Relaxed structures: Mo(110) on MgGa2O4(001) (spinel structure)

The metal film is strained to fit the substrate, and the learned potential PET-MAD placed it. DFT then relaxed the substrate's upper half and the film's two nearest planes, with the rest of the film rigid.

The substrate's slab alone (32 Ga, 16 Mg and 64 O atoms), relaxed in r2SCAN+rVV10:
112
Lattice="5.8832 5.8832 0 -11.7663 11.7663 0 0 0 26.4091" pbc="T T F"
O 0.004 2.979 5.5
O 0.004 5.614 5.52
O -5.88 8.862 5.5
O -0.006 9.092 5.522
O -5.879 11.498 5.52
O -0.005 11.727 5.5
O -5.889 14.975 5.522
O -5.889 17.61 5.5
O -2.819 3.093 5.712
O 2.822 3.097 5.731
O -3.066 5.73 5.709
O 3.059 5.731 5.735
O -8.702 8.976 5.712
O -3.061 8.98 5.731
O -8.949 11.613 5.709
O -2.824 11.614 5.735
Mg -1.439 1.466 5.757
Mg 1.44 1.476 5.753
Ga -1.409 4.402 5.764
Ga 1.422 4.412 5.784
Mg -7.322 7.349 5.757
Mg -4.443 7.359 5.753
Ga -7.292 10.286 5.764
Ga -4.461 10.296 5.784
Ga -1.426 10.294 5.784
Ga 1.407 10.305 5.764
Ga -7.309 16.177 5.784
Ga -4.476 16.188 5.764
Mg -0.001 7.354 6.497
Mg -5.885 13.237 6.497
O -4.273 4.397 7.688
O -1.611 4.428 7.688
O 1.621 4.428 7.715
O 4.261 4.395 7.716
O -10.156 10.281 7.688
O -7.494 10.312 7.688
O -4.262 10.312 7.715
O -1.622 10.278 7.716
Ga -2.906 5.873 7.773
Ga 2.908 5.879 7.814
O -4.199 7.348 7.779
O -1.558 7.348 7.798
O 1.556 7.36 7.799
O 4.197 7.361 7.781
Ga -2.91 8.829 7.816
Ga 2.905 8.835 7.774
Ga -8.789 11.757 7.773
Ga -2.975 11.763 7.814
O -10.082 13.231 7.779
O -7.441 13.232 7.798
O -4.327 13.243 7.799
O -1.686 13.244 7.781
Ga -8.793 14.712 7.816
Ga -2.978 14.718 7.774
Mg 0 4.412 8.787
Mg -5.883 10.296 8.787
Mg 0 10.296 8.787
Mg -5.883 16.179 8.787
Ga -1.467 1.504 9.755
O -2.935 5.97 9.774
O 2.935 6.099 9.793
Ga -4.417 7.321 9.757
Ga -1.461 7.318 9.798
Ga -7.35 7.388 9.755
Ga 1.46 7.39 9.798
O -2.936 8.61 9.794
O 2.935 8.739 9.774
O -8.819 11.853 9.774
O -2.948 11.982 9.793
Ga -10.3 13.204 9.757
Ga -7.344 13.202 9.798
Ga -4.423 13.273 9.798
O -8.819 14.493 9.794
O -2.948 14.622 9.774
O 0.015 0.151 9.859
O -0.016 2.79 9.859
O -5.868 6.034 9.859
O -0.016 6.023 9.886
O -5.899 8.673 9.859
O 0.015 8.685 9.886
O -5.9 11.906 9.886
O -5.868 14.568 9.886
Mg -2.942 4.412 11.073
Mg -8.825 10.296 11.073
O -1.318 1.354 11.842
O 1.317 1.589 11.843
Ga -0.002 2.989 11.79
Mg 2.936 2.972 11.82
Ga 0.009 5.821 11.811
Mg 2.946 5.853 11.819
O -7.201 7.237 11.842
O -4.566 7.472 11.843
Ga -5.885 8.872 11.79
Mg -2.947 8.855 11.82
Ga -0.009 8.887 11.81
Ga -5.874 11.705 11.811
Mg -2.937 11.736 11.819
Ga 0.001 11.72 11.79
Ga -5.892 14.77 11.81
Ga -5.882 17.603 11.79
O 1.319 7.231 11.864
O -1.319 7.479 11.863
O -4.565 13.114 11.864
O -7.202 13.362 11.863
O -1.205 4.409 12.05
O 1.432 4.408 12.072
O -7.088 10.292 12.05
O -4.452 10.291 12.072
O -1.433 10.301 12.072
O 1.203 10.301 12.05
O -7.316 16.184 12.072
O -4.68 16.184 12.05

The strained film alone (76 Mo atoms), relaxed in r2SCAN+rVV10:
76
Lattice="5.8832 5.8832 0 -11.7663 11.7663 0 0 0 26.4091" pbc="T T F"
Mo -0.523 3.02 14.537
Mo 2.264 3.33 14.537
Mo -4.548 5.188 14.537
Mo -1.761 5.497 14.537
Mo 1.026 5.807 14.537
Mo 3.812 6.117 14.537
Mo -5.787 7.665 14.537
Mo -3 7.975 14.537
Mo -0.213 8.284 14.537
Mo 2.574 8.594 14.537
Mo -9.812 9.832 14.537
Mo -7.025 10.142 14.537
Mo -4.238 10.452 14.537
Mo -1.452 10.761 14.537
Mo -11.05 12.31 14.537
Mo -8.264 12.619 14.537
Mo -5.477 12.929 14.537
Mo -2.69 13.239 14.537
Mo -6.715 15.406 14.537
Mo -1.298 1.629 16.608
Mo 1.489 1.939 16.608
Mo -2.536 4.106 16.608
Mo 0.251 4.416 16.608
Mo 3.037 4.725 16.608
Mo -3.775 6.583 16.608
Mo -0.988 6.893 16.608
Mo 1.799 7.203 16.608
Mo -7.8 8.751 16.608
Mo -5.013 9.06 16.608
Mo -2.227 9.37 16.608
Mo 0.56 9.68 16.608
Mo -9.039 11.228 16.608
Mo -6.252 11.537 16.608
Mo -3.465 11.847 16.608
Mo -0.678 12.157 16.608
Mo -7.49 14.015 16.608
Mo -4.704 14.324 16.608
Mo -5.942 16.801 16.608
Mo -0.522 3.022 18.801
Mo 2.265 3.332 18.801
Mo -4.547 5.19 18.801
Mo -1.76 5.5 18.801
Mo 1.027 5.809 18.801
Mo 3.813 6.119 18.801
Mo -5.785 7.667 18.801
Mo -2.999 7.977 18.801
Mo -0.212 8.286 18.801
Mo 2.575 8.596 18.801
Mo -9.811 9.834 18.801
Mo -7.024 10.144 18.801
Mo -4.237 10.454 18.801
Mo -1.45 10.763 18.801
Mo -11.049 12.312 18.801
Mo -8.263 12.621 18.801
Mo -5.476 12.931 18.801
Mo -2.689 13.241 18.801
Mo -6.714 15.408 18.801
Mo -1.296 1.629 21.024
Mo 1.491 1.939 21.024
Mo -2.534 4.106 21.024
Mo 0.253 4.416 21.024
Mo 3.039 4.725 21.024
Mo -3.773 6.583 21.024
Mo -0.986 6.893 21.024
Mo 1.801 7.202 21.024
Mo -7.798 8.751 21.024
Mo -5.011 9.06 21.024
Mo -2.225 9.37 21.024
Mo 0.562 9.68 21.024
Mo -9.037 11.228 21.024
Mo -6.25 11.538 21.024
Mo -3.463 11.847 21.024
Mo -0.676 12.157 21.024
Mo -7.489 14.015 21.024
Mo -4.702 14.324 21.024
Mo -5.94 16.801 21.024
